Relaxed structures: P6/mmm YSi2(11-20) on Fd-3m Ge(111)

1 cell of YSi2(11-20) on 2 of Ge(111), with [0001] along [10-1]; the film is strained by +0.6% and −1.6% in the plane and +1.1% along its normal. The learned potential PET-MAD placed the film on the substrate, for up to three pairs of terminations. DFT then relaxed up to 6 Å on each side of the interface, with the rest of the substrate held and the rest of the film rigid, and the same atoms of each slab alone.

The interface (28 Ge, 2 H, 12 Si and 6 Y atoms), relaxed in r2SCAN+rVV10:
48
Lattice="4.0008 0 0 0 6.9296 0 0 0 48" pbc="T T F"
H 2.011 1.156 6.605
H 0.011 4.621 6.605
Ge 2.009 1.157 8.147
Ge 0.009 4.622 8.147
Ge 0.008 2.312 8.926
Ge 2.008 5.776 8.926
Ge 0.007 2.311 11.371
Ge 2.008 5.775 11.371
Ge 0.007 0.001 12.193
Ge 2.007 3.465 12.193
Ge 0 0 14.642
Ge 2 3.465 14.642
Ge 2 1.155 15.459
Ge 0 4.62 15.459
Ge 2 1.155 17.909
Ge 0 4.62 17.909
Ge 0 2.31 18.725
Ge 2 5.775 18.725
Ge 0 2.31 21.175
Ge 2 5.775 21.175
Ge 0 0 21.992
Ge 2 3.465 21.992
Ge 3.998 0 24.439
Ge 1.998 3.465 24.449
Ge 1.998 1.15 25.248
Ge 3.998 4.617 25.273
Ge 1.996 1.25 27.688
Ge 3.995 4.603 27.743
Ge 1.995 5.835 28.481
Ge 3.997 2.332 28.672
Si 1.978 5.659 30.927
Si 1.977 3.326 31.12
Y 3.978 1.185 31.365
Si 1.978 6.839 33.016
Si 1.978 2.329 33.25
Y 3.978 4.665 33.205
Si 1.978 3.71 35.198
Y 3.978 1.337 35.269
Si 1.976 6.049 35.252
Si 1.982 0.339 37.283
Si 1.976 2.646 37.286
Y 3.976 4.957 37.265
Y 3.975 1.495 39.344
Si 1.973 3.771 39.32
Si 1.973 6.148 39.316
Y 3.973 4.965 41.136
Si 1.973 0.289 41.413
Si 1.977 2.705 41.416

The strained slab of P6/mmm YSi2(11-20) alone (12 Si and 6 Y atoms), relaxed in r2SCAN+rVV10:
18
Lattice="4.0008 0 0 0 6.9296 0 0 0 24" pbc="T T F"
Si 1.974 3.599 6.899
Si 1.972 5.992 6.9
Y 3.973 1.33 7.155
Si 1.974 0.157 8.979
Si 1.972 2.5 8.976
Y 3.973 4.792 8.973
Y 3.974 1.322 11.018
Si 1.974 3.641 11.009
Si 1.971 5.93 11.004
Si 1.978 0.165 13.007
Si 1.972 2.472 13.01
Y 3.973 4.783 12.989
Si 1.97 3.597 15.044
Si 1.97 5.974 15.04
Y 3.971 1.32 15.068
Y 3.969 4.79 16.86
Si 1.97 0.114 17.137
Si 1.974 2.531 17.14
